Relaxed structures from a DFT study of N on O's site in amorphous In-Ga-Zn oxide (In:Ga:Zn = 1:1:4)

They can include metastable forms and reference structures, such as a clean host or a free molecule. Learned potentials proposed many of the starting structures, and made any amorphous part.

A periodic cell (Ga12In12NO83Zn48, charge +1), relaxed in r2SCAN:
156
Lattice="12.4607 0 0 0 12.4607 0 0 0 12.4607" pbc="T T T"
O 1.874 2.433 0.048
Zn 3.754 3.237 0.001
Zn 2.287 0.543 0.087
O 7.523 7.824 0.057
O 2.487 9.808 0.059
Zn 9.402 10.428 0.074
Zn 5.856 12.071 0.061
In 2.368 7.79 0.243
O 7.879 11.64 0.308
Zn 7.672 5.854 0.438
Zn 6.9 2.773 0.543
O 11.527 1.381 0.633
O 4.088 0.092 0.728
O 3.195 4.927 0.8
Zn 1.051 5.473 0.822
Ga 4.508 6.135 1.156
O 0.587 7.379 1.175
O 5.395 9.978 1.37
Zn 3.579 10.79 1.375
Ga 11.867 12.242 1.433
O 8.507 1.977 1.484
In 0.234 2.779 1.503
O 5.228 2.919 1.49
O 10.068 9.221 1.548
O 10.684 3.943 1.562
O 1.239 11.937 1.584
O 6.136 5.727 1.742
Ga 10.528 5.847 1.712
Zn 8.367 8.32 1.804
O 8.811 6.382 1.989
Zn 8.111 0.179 2.073
O 3.498 7.349 2.16
Zn 4.669 1.168 2.254
Zn 2.943 3.853 2.483
O 1.028 4.486 2.46
Zn 4.894 8.676 2.771
O 3.012 1.965 2.887
O 6.212 0.244 3.077
In 9.38 2.998 3.1
Zn 0.526 7.722 3.103
O 11.316 11.963 3.125
Zn 5.809 3.849 3.242
Zn 7.321 6.151 3.216
O 7.031 8.696 3.157
O 3.166 10.433 3.224
Ga 1.385 10.976 3.236
Zn 6.714 10.688 3.3
O 11.302 6.458 3.371
O 0.215 9.594 3.39
In 10.542 10.058 3.457
O 8.622 11.272 3.454
O 0.169 2.268 3.575
O 7.707 4.166 3.572
O 4.076 4.792 3.69
Ga 3.442 6.485 4.131
Ga 1.832 1.648 4.213
In 12.372 4.74 4.238
O 1.598 6.674 4.346
O 4.781 7.685 4.433
Zn 11.528 0.858 4.452
O 9.594 1.463 4.58
O 1.463 12.321 4.595
O 10.424 4.047 4.698
Zn 5.871 1.144 4.828
O 8.064 6.723 4.896
Zn 10.065 7.088 4.934
Zn 3.966 11.008 4.869
O 5.637 3.017 5.134
O 5.871 10.332 5.088
Zn 8.627 12.309 5.131
Zn 8.571 4.839 5.257
In 6.567 8.305 5.287
O 10.521 8.954 5.256
Zn 3.846 3.766 5.569
O 2.267 2.644 5.675
O 4.394 0.258 5.825
O 3.429 5.704 6.089
O 11.95 1.31 6.302
O 0.439 4.855 6.26
Zn 1.595 6.418 6.335
O 2.705 10.482 6.274
O 7.159 0.586 6.353
In 10.154 2.539 6.418
Ga 1.452 11.836 6.429
Zn 5.886 11.58 6.605
Zn 12.123 9.119 6.738
O 9.387 11.469 6.739
O 8.494 3.706 6.759
O 9.99 6.347 6.802
Zn 9.354 9.571 6.813
O 12.375 10.987 6.778
O 6.401 5.492 7.037
In 6.523 3.336 7.13
O 7.731 8.499 7.076
In 0.865 2.754 7.247
O 4.93 8.009 7.242
Ga 4.75 6.187 7.257
Zn 8.044 6.428 7.414
O 1.293 8.018 7.438
Zn 3.817 1.209 7.461
Zn 11.441 5.274 7.533
O 4.425 3.143 7.613
Zn 11.078 12.21 7.598
In 3.268 9.162 7.65
O 1.893 0.638 7.75
Zn 8.292 0.179 7.976
O 11.402 3.42 7.995
O 5.237 10.545 8.123
O 9.823 1.336 8.202
O 10.716 9.006 8.158
Zn 6.35 8.917 8.357
Zn 10.161 7.269 8.677
O 1.899 3.498 8.922
O 4.042 5.796 8.938
O 4.965 0.817 9.113
Ga 3.628 3.997 9.082
O 7.018 3.174 9.22
O 11.807 6.371 9.173
Zn 0.922 0.264 9.432
O 8.558 6.381 9.413
Ga 10.639 2.454 9.509
Ga 5.73 11.656 9.51
O 11.613 11.752 9.529
In 0.979 7.629 9.557
O 7.546 11.855 9.552
O 2.984 8.747 9.697
Zn 10.993 9.963 9.845
Ga 5.762 2.182 10.118
Zn 8.266 4.453 10.089
Zn 4.444 7.208 10.13
O 6.223 8.204 10.11
O 12.353 1.857 10.159
O 10.178 3.974 10.523
O 4.369 3.295 10.644
Zn 1.112 3.318 10.716
Zn 8.255 7.842 10.679
Zn 3.204 10.443 10.769
Zn 11.41 5.433 10.9
O 0.016 8.933 10.933
O 1.874 11.892 10.928
O 9.669 1.489 11.02
O 1.779 6.29 11.012
Zn 8.165 0.371 11.126
O 9.659 9.17 11.058
O 5.13 10.822 11.068
Zn 11.28 0.412 11.206
N 0.832 5.142 11.432
O 6.459 1.345 11.627
Zn 0.697 10.53 11.855
O 7.891 4.176 12.059
O 4.404 7.34 12.092
In 5.852 8.981 12.06
Zn 9.655 2.995 12.366
O 10.643 6.426 12.428
Zn 11.204 8.251 12.384
O 11.351 11.223 12.43

A periodic cell (Ga12In12NO83Zn48, charge +1), relaxed in HSE06:
156
Lattice="12.4607 0 0 0 12.4607 0 0 0 12.4607" pbc="T T T"
Zn 3.751 3.23 -0.001
O 7.51 7.83 0.04
Zn 5.847 12.07 0.041
Zn 2.283 0.528 0.102
O 1.872 2.425 0.068
O 2.482 9.796 0.056
Zn 9.394 10.459 0.074
In 2.392 7.79 0.267
O 7.872 11.666 0.309
Zn 7.673 5.86 0.436
Zn 6.904 2.777 0.54
O 11.531 1.389 0.648
O 4.087 0.07 0.737
O 3.204 4.912 0.812
Zn 1.077 5.464 0.825
Ga 4.514 6.115 1.151
O 0.652 7.35 1.203
O 5.383 9.934 1.342
Zn 3.587 10.76 1.389
Ga 11.861 12.245 1.431
O 8.51 1.993 1.494
In 0.241 2.767 1.515
O 5.234 2.913 1.494
O 10.047 9.246 1.544
O 10.688 3.95 1.577
O 1.224 11.934 1.583
O 6.146 5.74 1.733
Ga 10.543 5.852 1.719
Zn 8.36 8.321 1.784
O 8.826 6.392 1.975
Zn 8.095 0.195 2.076
Zn 4.663 1.161 2.247
O 3.543 7.339 2.161
Zn 2.939 3.851 2.499
O 1.019 4.468 2.467
Zn 4.985 8.615 2.749
O 3.019 1.964 2.91
O 6.212 0.252 3.088
In 9.381 3.003 3.103
Zn 0.551 7.729 3.109
O 11.323 11.959 3.122
Zn 7.352 6.116 3.207
O 7.056 8.727 3.159
O 3.136 10.455 3.229
Ga 1.365 10.986 3.236
Zn 5.805 3.826 3.258
Zn 6.736 10.714 3.345
O 11.314 6.449 3.378
O 0.202 9.599 3.383
In 10.543 10.064 3.445
O 8.637 11.29 3.461
O 0.178 2.26 3.575
O 7.708 4.155 3.572
O 4.083 4.787 3.693
Ga 3.471 6.483 4.131
Ga 1.834 1.642 4.223
In 12.354 4.725 4.227
O 1.643 6.71 4.348
Zn 11.529 0.863 4.45
O 4.845 7.638 4.426
O 9.603 1.477 4.581
O 1.449 12.322 4.605
O 10.421 4.042 4.694
Zn 5.871 1.138 4.859
O 8.077 6.718 4.886
Zn 10.071 7.097 4.939
Zn 3.95 10.983 4.875
O 5.856 10.307 5.087
Zn 8.645 12.32 5.14
O 5.64 3.015 5.152
O 10.507 8.967 5.238
Zn 8.576 4.832 5.26
In 6.6 8.301 5.264
Zn 3.843 3.76 5.574
O 2.258 2.642 5.681
O 4.385 0.244 5.83
O 3.439 5.697 6.09
O 0.432 4.863 6.229
O 7.158 0.543 6.344
O 11.943 1.318 6.306
Zn 1.604 6.415 6.314
O 2.701 10.479 6.299
In 10.153 2.542 6.421
Ga 1.456 11.835 6.434
Zn 5.868 11.559 6.598
O 8.48 3.684 6.745
O 9.399 11.474 6.749
O 9.987 6.34 6.802
Zn 12.119 9.129 6.751
Zn 9.353 9.576 6.806
O 12.387 10.988 6.794
O 6.4 5.513 7.039
In 6.514 3.373 7.138
O 7.713 8.507 7.061
In 0.86 2.749 7.241
Ga 4.744 6.19 7.259
O 4.88 8.007 7.266
Zn 8.042 6.45 7.421
Zn 3.816 1.199 7.467
Zn 11.455 5.273 7.527
O 1.283 8.003 7.454
O 4.433 3.138 7.618
Zn 11.082 12.22 7.596
In 3.226 9.144 7.659
O 1.887 0.636 7.752
Zn 8.297 0.187 7.971
O 11.409 3.419 7.982
O 5.234 10.553 8.133
O 9.819 1.358 8.202
O 10.702 9.006 8.154
Zn 6.314 8.918 8.337
Zn 10.176 7.258 8.667
O 1.9 3.485 8.905
O 4.046 5.78 8.935
O 4.964 0.815 9.118
Ga 3.623 3.99 9.074
O 7 3.19 9.217
O 11.815 6.369 9.174
Zn 0.922 0.266 9.44
O 8.559 6.399 9.411
Ga 10.645 2.461 9.506
Ga 5.735 11.66 9.508
O 11.608 11.767 9.527
In 0.969 7.625 9.573
O 7.543 11.876 9.552
O 2.96 8.748 9.697
Zn 10.987 9.976 9.829
Ga 5.752 2.188 10.108
Zn 8.266 4.459 10.091
Zn 4.423 7.205 10.12
O 6.206 8.207 10.1
O 12.351 1.865 10.16
O 10.18 3.98 10.512
O 4.354 3.287 10.636
Zn 1.123 3.322 10.71
Zn 8.226 7.864 10.659
Zn 3.202 10.443 10.777
Zn 11.427 5.425 10.908
O 12.455 8.938 10.916
O 1.866 11.885 10.934
O 9.671 1.499 11.022
O 1.758 6.291 11.019
Zn 8.153 0.399 11.124
O 9.641 9.19 11.053
O 5.133 10.816 11.058
Zn 11.281 0.427 11.206
N 0.857 5.149 11.427
O 6.445 1.358 11.618
Zn 0.692 10.521 11.855
In 5.83 8.963 12.041
O 7.896 4.183 12.056
O 4.395 7.32 12.084
Zn 11.119 8.276 12.322
Zn 9.654 3.004 12.367
O 10.685 6.431 12.445
O 11.346 11.237 12.426

A periodic cell (Ga12In12NO83Zn48, net moment 1 μB), relaxed in r2SCAN:
156
Lattice="12.4607 0 0 0 12.4607 0 0 0 12.4607" pbc="T T T"
Zn 3.815 3.182 0.018
Zn 11.303 8.253 0.008
Zn 5.878 12.093 0.035
Zn 2.333 0.475 0.105
O 7.565 7.797 0.085
O 2.547 9.983 0.118
Zn 9.433 10.43 0.1
O 7.883 11.627 0.294
Zn 1.157 5.668 0.423
Zn 7.671 5.85 0.446
Zn 6.916 2.773 0.519
In 2.449 8.017 0.468
O 11.473 1.481 0.594
O 3.189 4.933 0.7
O 4.148 0.105 0.766
Ga 4.511 6.119 1.103
O 0.593 7.461 1.178
In 0.165 3.023 1.296
O 5.489 9.918 1.383
Ga 11.824 12.38 1.423
O 8.489 1.956 1.473
O 5.256 2.935 1.47
Zn 3.742 10.807 1.463
O 1.183 11.99 1.54
O 10.559 3.958 1.624
O 10.126 9.225 1.564
Ga 10.548 5.838 1.74
O 6.123 5.73 1.76
Zn 8.437 8.307 1.781
O 8.828 6.37 1.998
Zn 8.102 0.169 2.062
O 3.574 7.345 2.189
Zn 4.678 1.216 2.281
Zn 2.813 3.938 2.436
O 1 4.658 2.4
Zn 5.161 8.492 2.7
O 3.028 2.041 2.873
O 6.214 0.251 3.085
In 9.318 3.007 3.104
Zn 0.521 7.698 3.124
O 11.321 11.999 3.114
Zn 5.756 3.895 3.228
Zn 7.332 6.168 3.234
O 7.157 8.696 3.188
O 3.111 10.488 3.219
Ga 1.342 11.026 3.18
Zn 6.726 10.681 3.288
O 11.319 6.447 3.407
O 0.217 9.608 3.359
O 8.634 11.268 3.432
O 0.15 2.363 3.481
In 10.573 10.073 3.469
O 7.654 4.173 3.591
O 4.008 4.768 3.675
Ga 1.795 1.71 4.143
In 12.36 4.644 4.194
Ga 3.488 6.489 4.164
Zn 11.528 0.938 4.397
O 1.693 6.842 4.401
O 5.013 7.471 4.353
O 1.424 12.381 4.541
O 9.571 1.466 4.564
O 10.392 4.044 4.717
Zn 5.873 1.168 4.829
Zn 3.949 11.008 4.84
O 8.117 6.711 4.921
Zn 10.113 7.066 4.967
O 5.841 10.292 5.046
Zn 8.641 12.29 5.11
O 5.607 3.036 5.156
Zn 8.553 4.839 5.27
In 6.628 8.299 5.316
O 10.553 8.945 5.265
Zn 3.8 3.772 5.557
O 2.217 2.653 5.655
O 4.389 0.254 5.801
O 3.449 5.712 6.112
O 0.446 4.866 6.227
O 2.674 10.484 6.231
O 7.157 0.539 6.303
O 11.931 1.324 6.266
Zn 1.595 6.44 6.334
In 10.131 2.554 6.397
Ga 1.432 11.852 6.355
Zn 5.875 11.553 6.557
O 12.365 10.987 6.725
O 9.375 11.426 6.719
O 8.457 3.701 6.76
Zn 12.157 9.11 6.759
Zn 9.395 9.525 6.837
O 10.036 6.344 6.852
In 6.475 3.383 7.137
O 6.391 5.527 7.13
O 7.751 8.49 7.09
O 4.916 8.033 7.202
In 0.848 2.726 7.262
Ga 4.731 6.218 7.325
Zn 3.813 1.183 7.44
Zn 8.074 6.431 7.468
O 1.283 8.012 7.497
Zn 11.053 12.194 7.547
O 4.361 3.136 7.616
Zn 11.497 5.271 7.553
In 3.264 9.203 7.641
O 1.877 0.626 7.709
Zn 8.267 0.152 7.933
O 11.389 3.414 7.981
O 9.787 1.32 8.142
O 5.202 10.557 8.082
O 10.754 8.942 8.184
Zn 6.323 8.917 8.35
Zn 10.235 7.201 8.738
O 1.82 3.474 9.017
O 3.947 5.776 8.96
O 4.949 0.807 9.092
Ga 3.569 3.958 9.096
O 7.002 3.16 9.198
Zn 0.884 0.128 9.348
O 11.895 6.301 9.305
O 8.614 6.345 9.441
Ga 10.584 2.412 9.465
Ga 5.714 11.637 9.483
O 11.56 11.684 9.454
O 7.525 11.851 9.512
In 0.965 7.722 9.66
O 2.969 8.867 9.665
Zn 10.977 9.927 9.87
O 12.274 1.696 10.015
Ga 5.749 2.171 10.094
Zn 8.229 4.444 10.089
O 6.539 8.437 10.111
Zn 3.787 6.999 10.388
O 10.109 3.912 10.478
O 4.386 3.305 10.631
Zn 8.329 7.87 10.68
Zn 1.047 2.987 10.757
Zn 3.202 10.489 10.765
Zn 11.373 5.31 10.931
O 1.85 11.907 10.896
O 9.64 1.44 10.977
O 0.012 9.037 10.988
Zn 8.145 0.329 11.095
Zn 11.238 0.35 11.142
O 9.724 9.148 11.129
O 5.121 10.863 11.067
O 1.987 6.768 11.226
O 6.464 1.351 11.6
Zn 0.701 10.605 11.937
N 0.223 4.279 11.969
In 5.931 8.996 11.986
O 7.891 4.18 12.056
O 4.505 7.407 12.136
O 2.015 2.348 12.423
Zn 9.68 2.917 12.37
O 10.754 6.404 12.45
O 11.326 11.293 12.448

A periodic cell (Ga12In12NO83Zn48, net moment 1 μB), relaxed in HSE06:
156
Lattice="12.4607 0 0 0 12.4607 0 0 0 12.4607" pbc="T T T"
Zn 3.805 3.19 0.01
O 10.799 6.401 0.011
Zn 5.874 12.082 0.021
Zn 2.336 0.466 0.11
O 7.556 7.797 0.073
O 2.545 9.965 0.113
Zn 9.438 10.447 0.105
O 7.887 11.646 0.296
Zn 7.665 5.852 0.448
Zn 6.913 2.773 0.518
Zn 1.127 5.683 0.466
In 2.466 8.007 0.464
O 11.493 1.483 0.606
O 3.182 4.932 0.711
O 4.149 0.086 0.771
Ga 4.509 6.11 1.099
O 0.628 7.473 1.197
In 0.176 3.015 1.303
O 5.481 9.886 1.344
Ga 11.835 12.379 1.423
O 8.49 1.97 1.482
O 5.252 2.936 1.471
Zn 3.745 10.782 1.46
O 1.183 11.981 1.543
O 10.568 3.958 1.642
O 10.115 9.239 1.571
O 6.123 5.739 1.75
Ga 10.556 5.837 1.75
Zn 8.434 8.303 1.767
O 8.837 6.372 1.99
Zn 8.092 0.179 2.063
O 3.6 7.352 2.175
Zn 4.668 1.213 2.269
Zn 2.813 3.944 2.449
O 0.989 4.642 2.418
Zn 5.204 8.468 2.678
O 3.033 2.049 2.901
O 6.211 0.259 3.092
In 9.312 3.009 3.105
Zn 0.538 7.71 3.137
O 11.318 12.003 3.107
Zn 5.747 3.881 3.237
Zn 7.347 6.143 3.227
O 7.173 8.723 3.185
O 3.104 10.503 3.218
Ga 1.341 11.029 3.183
Zn 6.743 10.701 3.323
O 11.33 6.435 3.414
O 0.209 9.623 3.366
O 8.645 11.282 3.438
O 0.157 2.36 3.487
In 10.576 10.083 3.462
O 7.65 4.163 3.587
O 4.01 4.776 3.678
Ga 1.796 1.708 4.157
In 12.329 4.615 4.187
Ga 3.519 6.498 4.168
O 5.067 7.439 4.338
Zn 11.524 0.944 4.393
O 1.754 6.921 4.41
O 1.422 12.381 4.548
O 9.575 1.478 4.564
O 10.38 4.034 4.716
Zn 3.938 10.989 4.847
Zn 5.872 1.163 4.856
O 8.127 6.705 4.912
Zn 10.116 7.073 4.97
O 5.83 10.27 5.045
Zn 8.653 12.299 5.116
O 5.605 3.035 5.17
O 10.54 8.956 5.248
Zn 8.546 4.83 5.27
In 6.656 8.298 5.286
Zn 3.795 3.77 5.56
O 2.204 2.655 5.667
O 4.383 0.243 5.807
O 3.46 5.709 6.111
O 0.439 4.886 6.189
O 7.154 0.504 6.298
O 11.921 1.328 6.268
Zn 1.604 6.446 6.307
O 2.675 10.483 6.254
In 10.126 2.553 6.399
Ga 1.435 11.851 6.358
Zn 5.861 11.533 6.552
O 8.439 3.676 6.744
O 12.377 10.99 6.739
O 9.382 11.431 6.726
Zn 12.156 9.12 6.773
Zn 9.395 9.529 6.828
O 10.033 6.335 6.852
In 6.465 3.41 7.145
O 6.389 5.54 7.139
O 7.735 8.497 7.067
O 4.879 8.027 7.221
In 0.842 2.708 7.266
Ga 4.726 6.216 7.331
Zn 3.813 1.172 7.449
Zn 11.511 5.268 7.536
Zn 8.071 6.452 7.476
O 1.278 8.006 7.508
Zn 11.052 12.197 7.547
O 4.366 3.129 7.621
In 3.238 9.187 7.646
O 1.87 0.622 7.71
Zn 8.271 0.16 7.928
O 11.396 3.411 7.965
O 9.783 1.338 8.142
O 5.2 10.56 8.089
O 10.743 8.945 8.18
Zn 6.301 8.915 8.332
Zn 10.251 7.191 8.722
O 1.818 3.459 9.009
O 3.945 5.757 8.958
O 4.95 0.802 9.097
Ga 3.562 3.946 9.088
O 6.984 3.173 9.197
O 11.908 6.304 9.294
Zn 0.88 0.118 9.354
O 8.62 6.362 9.441
Ga 10.587 2.416 9.462
Ga 5.719 11.636 9.482
O 11.554 11.689 9.456
O 7.522 11.873 9.511
In 0.962 7.724 9.667
O 2.95 8.866 9.659
Zn 10.976 9.928 9.864
O 12.268 1.694 10.008
Ga 5.742 2.172 10.087
Zn 8.23 4.449 10.091
O 6.552 8.472 10.1
Zn 3.756 6.977 10.383
O 10.114 3.916 10.466
O 4.375 3.298 10.623
Zn 8.324 7.891 10.674
Zn 1.047 2.964 10.758
Zn 3.204 10.483 10.769
Zn 11.377 5.318 10.919
O 1.848 11.899 10.899
O 9.643 1.449 10.981
O 0.006 9.034 10.978
Zn 8.135 0.351 11.096
Zn 11.235 0.358 11.142
O 9.727 9.158 11.137
O 5.122 10.858 11.057
O 1.97 6.774 11.231
O 6.451 1.357 11.596
Zn 0.703 10.595 11.933
N 0.23 4.275 11.985
In 5.916 8.973 11.967
O 7.896 4.181 12.057
O 4.506 7.381 12.118
O 2.014 2.341 12.433
Zn 9.672 2.925 12.37
O 11.333 11.303 12.448
Zn 11.273 8.264 12.451

A periodic cell (Ga12In12NO83Zn48, charge -1), relaxed in r2SCAN:
156
Lattice="12.4607 0 0 0 12.4607 0 0 0 12.4607" pbc="T T T"
Zn 3.928 3.02 0.018
O 10.666 6.523 -0.001
Zn 9.427 10.432 0.03
Zn 5.891 12.11 0.035
Zn 2.325 0.434 0.114
O 7.553 7.817 0.054
Zn 11.419 8.283 0.149
O 2.586 9.878 0.072
O 7.863 11.647 0.305
Zn 6.975 2.764 0.51
Zn 7.724 5.857 0.467
In 2.372 7.898 0.501
O 11.547 1.534 0.568
O 3.355 4.843 0.627
O 4.159 0.056 0.774
Ga 4.568 6.115 1.108
In 0.176 3.185 1.194
O 0.511 7.884 1.274
O 5.49 9.91 1.44
Zn 3.704 10.748 1.428
Ga 11.833 12.422 1.389
O 8.534 1.942 1.468
O 5.326 2.868 1.484
O 10.098 9.285 1.54
O 1.165 11.887 1.509
O 10.546 4.009 1.603
Ga 10.568 5.892 1.731
O 6.167 5.713 1.774
Zn 8.437 8.33 1.765
O 8.835 6.411 2.028
Zn 8.116 0.166 2.074
O 3.552 7.268 2.209
Zn 4.682 1.169 2.296
Zn 2.815 3.923 2.392
O 1.045 4.662 2.456
Zn 5.124 8.48 2.723
O 3.059 2.031 2.878
O 6.227 0.232 3.097
In 9.349 3.015 3.085
O 11.275 12.034 3.062
Zn 5.786 3.888 3.207
Zn 0.505 7.753 3.188
O 7.154 8.662 3.192
O 3.101 10.465 3.206
Ga 1.33 11.005 3.193
Zn 7.339 6.202 3.261
Zn 6.716 10.656 3.266
O 11.325 6.459 3.421
O 0.133 2.361 3.463
In 10.549 10.106 3.47
O 8.617 11.26 3.451
O 7.684 4.182 3.578
O 4.022 4.745 3.641
O 0.182 9.659 3.59
Ga 1.777 1.73 4.105
Ga 3.477 6.459 4.132
In 12.376 4.628 4.188
O 5.016 7.436 4.347
Zn 11.523 0.947 4.369
O 1.706 6.886 4.418
O 1.427 12.394 4.512
O 9.563 1.471 4.563
O 10.405 4.041 4.709
Zn 5.889 1.165 4.825
Zn 3.95 11.041 4.804
O 8.112 6.713 4.969
Zn 10.12 7.059 4.976
O 5.831 10.284 5.035
O 5.627 3.034 5.132
Zn 8.639 12.296 5.118
Zn 8.574 4.83 5.25
In 6.606 8.298 5.333
O 10.483 8.952 5.261
Zn 3.809 3.75 5.518
O 2.227 2.636 5.637
O 4.407 0.254 5.797
O 3.445 5.679 6.087
O 11.938 1.312 6.25
O 0.451 4.865 6.226
O 2.674 10.511 6.187
O 7.157 0.542 6.312
Zn 1.599 6.432 6.326
Ga 1.415 11.865 6.324
In 10.146 2.558 6.388
Zn 5.885 11.542 6.55
Zn 12.125 9.116 6.695
O 12.362 10.989 6.712
O 9.368 11.428 6.728
O 8.47 3.708 6.753
O 10.052 6.333 6.86
Zn 9.369 9.526 6.855
In 6.489 3.385 7.11
O 6.391 5.529 7.106
O 7.716 8.501 7.129
In 0.861 2.716 7.247
O 4.893 8.025 7.152
Ga 4.723 6.202 7.295
Zn 3.806 1.191 7.427
Zn 8.086 6.427 7.421
O 1.275 8.025 7.457
Zn 11.055 12.198 7.542
O 4.392 3.133 7.599
Zn 11.533 5.284 7.588
In 3.236 9.2 7.568
O 1.884 0.607 7.695
Zn 8.275 0.169 7.939
O 11.406 3.415 7.959
O 9.794 1.332 8.135
O 5.241 10.541 8.081
O 10.758 8.925 8.151
Zn 6.275 8.864 8.381
Zn 10.234 7.196 8.758
O 1.876 3.44 8.962
O 3.973 5.804 8.953
O 4.933 0.797 9.09
Ga 3.604 3.982 9.076
O 7.016 3.15 9.17
Zn 0.896 0.082 9.336
O 11.903 6.321 9.321
O 8.564 6.385 9.418
O 11.563 11.665 9.428
Ga 10.601 2.435 9.452
Ga 5.719 11.642 9.476
O 7.524 11.881 9.517
In 0.963 7.767 9.622
O 2.965 8.923 9.591
Zn 10.906 9.928 9.841
O 12.287 1.67 9.955
Ga 5.76 2.169 10.062
Zn 8.215 4.45 10.068
O 6.134 8.16 10.11
Zn 4.106 7.222 10.275
O 10.074 3.939 10.42
O 4.42 3.317 10.61
Zn 8.197 7.87 10.628
Zn 1.071 2.942 10.714
Zn 3.214 10.476 10.758
O 9.418 9.341 10.906
O 1.839 11.863 10.903
O 9.663 1.449 10.976
Zn 11.347 5.338 11.021
O 12.39 9.029 10.965
Zn 8.163 0.34 11.105
Zn 11.26 0.348 11.106
O 2.156 6.855 11.09
O 5.159 10.842 11.066
O 6.465 1.364 11.582
N 0.234 4.259 11.838
Zn 1.766 5.24 12.014
In 5.898 9 12.035
Zn 0.71 10.543 11.975
O 7.906 4.197 12.05
O 4.489 7.419 12.211
Zn 9.735 2.95 12.337
O 2.115 2.292 12.418
O 11.316 11.313 12.423

A periodic cell (Ga12In12NO83Zn48, charge -1), relaxed in HSE06:
156
Lattice="12.4607 0 0 0 12.4607 0 0 0 12.4607" pbc="T T T"
Zn 3.921 3.03 0.007
O 10.685 6.516 0.021
O 7.547 7.821 0.045
Zn 9.437 10.438 0.029
Zn 5.89 12.104 0.019
Zn 2.328 0.43 0.12
O 2.588 9.879 0.073
Zn 11.45 8.266 0.169
O 7.87 11.663 0.306
Zn 6.968 2.767 0.51
Zn 7.72 5.863 0.471
In 2.4 7.911 0.504
O 11.564 1.533 0.586
O 3.345 4.843 0.637
O 4.162 0.045 0.776
Ga 4.564 6.105 1.102
In 0.159 3.198 1.175
O 0.549 7.855 1.273
O 5.488 9.886 1.415
Zn 3.714 10.737 1.436
Ga 11.845 12.42 1.395
O 8.525 1.956 1.48
O 5.317 2.871 1.483
O 10.103 9.287 1.541
O 1.169 11.891 1.517
O 10.539 4.006 1.621
Ga 10.568 5.885 1.746
O 6.166 5.724 1.761
Zn 8.443 8.324 1.751
O 8.837 6.41 2.029
Zn 8.106 0.173 2.071
O 3.582 7.277 2.2
Zn 4.672 1.169 2.286
Zn 2.804 3.92 2.401
O 1.023 4.632 2.465
Zn 5.18 8.448 2.704
O 3.059 2.032 2.905
O 6.223 0.239 3.103
In 9.333 3.015 3.091
O 11.285 12.029 3.063
Zn 5.771 3.875 3.217
Zn 0.524 7.749 3.189
O 7.178 8.687 3.191
O 3.091 10.484 3.207
Ga 1.324 11.011 3.195
Zn 7.343 6.182 3.26
Zn 6.729 10.673 3.288
O 11.337 6.442 3.427
O 8.631 11.268 3.45
O 0.133 2.361 3.494
In 10.555 10.109 3.459
O 7.672 4.177 3.578
O 4.015 4.746 3.638
O 0.177 9.661 3.564
Ga 1.774 1.726 4.122
Ga 3.512 6.466 4.131
In 12.344 4.582 4.18
O 5.091 7.378 4.327
Zn 11.521 0.947 4.375
O 1.774 6.963 4.423
O 1.422 12.392 4.524
O 9.568 1.478 4.562
O 10.386 4.03 4.709
Zn 3.938 11.023 4.815
Zn 5.889 1.158 4.852
O 8.124 6.708 4.965
Zn 10.127 7.063 4.978
O 5.818 10.26 5.026
O 5.622 3.031 5.146
Zn 8.652 12.297 5.119
O 10.48 8.96 5.244
Zn 8.564 4.821 5.253
In 6.634 8.299 5.307
Zn 3.801 3.747 5.52
O 2.215 2.635 5.654
O 4.403 0.242 5.806
O 3.457 5.676 6.084
O 0.44 4.884 6.188
O 2.675 10.508 6.212
O 7.156 0.499 6.301
O 11.926 1.31 6.263
Zn 1.607 6.431 6.293
Ga 1.421 11.862 6.331
In 10.139 2.555 6.391
Zn 5.871 11.517 6.542
O 8.45 3.677 6.734
Zn 12.124 9.122 6.714
O 12.377 10.988 6.733
O 9.38 11.431 6.732
Zn 9.372 9.528 6.847
O 10.05 6.327 6.863
In 6.475 3.418 7.118
O 6.39 5.545 7.113
O 7.7 8.512 7.108
O 4.855 8.025 7.154
In 0.854 2.699 7.252
Ga 4.719 6.206 7.295
Zn 3.806 1.183 7.436
Zn 8.083 6.454 7.427
O 1.27 8.009 7.473
Zn 11.058 12.2 7.548
O 4.396 3.131 7.604
Zn 11.545 5.28 7.576
In 3.201 9.175 7.571
O 1.879 0.605 7.698
Zn 8.28 0.173 7.93
O 11.411 3.413 7.942
O 9.788 1.349 8.137
O 5.243 10.548 8.091
O 10.748 8.927 8.15
Zn 6.247 8.865 8.363
Zn 10.247 7.188 8.749
O 3.971 5.797 8.948
O 1.876 3.435 8.95
O 4.933 0.797 9.096
Ga 3.599 3.979 9.067
O 6.995 3.169 9.167
Zn 0.893 0.079 9.342
O 11.911 6.323 9.318
Ga 10.602 2.44 9.449
O 8.565 6.404 9.417
O 11.561 11.671 9.437
Ga 5.727 11.646 9.475
O 7.521 11.909 9.515
In 0.96 7.761 9.635
O 2.95 8.924 9.587
Zn 10.902 9.93 9.841
O 12.282 1.674 9.947
Ga 5.754 2.174 10.055
Zn 8.21 4.461 10.065
O 6.132 8.172 10.103
Zn 4.094 7.217 10.269
O 10.068 3.944 10.4
O 4.413 3.318 10.599
Zn 8.186 7.896 10.618
Zn 1.073 2.935 10.711
Zn 3.221 10.474 10.761
O 9.398 9.37 10.894
O 1.843 11.86 10.903
O 9.667 1.462 10.984
Zn 11.344 5.334 11.022
O 12.388 9.023 10.963
Zn 8.158 0.36 11.106
Zn 11.26 0.363 11.114
O 2.147 6.869 11.104
O 5.167 10.836 11.058
O 6.455 1.374 11.577
N 0.238 4.256 11.831
Zn 1.757 5.255 12.031
In 5.888 8.983 12.023
Zn 0.71 10.545 11.958
O 7.91 4.2 12.051
O 4.491 7.403 12.2
Zn 9.71 2.97 12.331
O 2.119 2.288 12.417
O 11.326 11.323 12.426
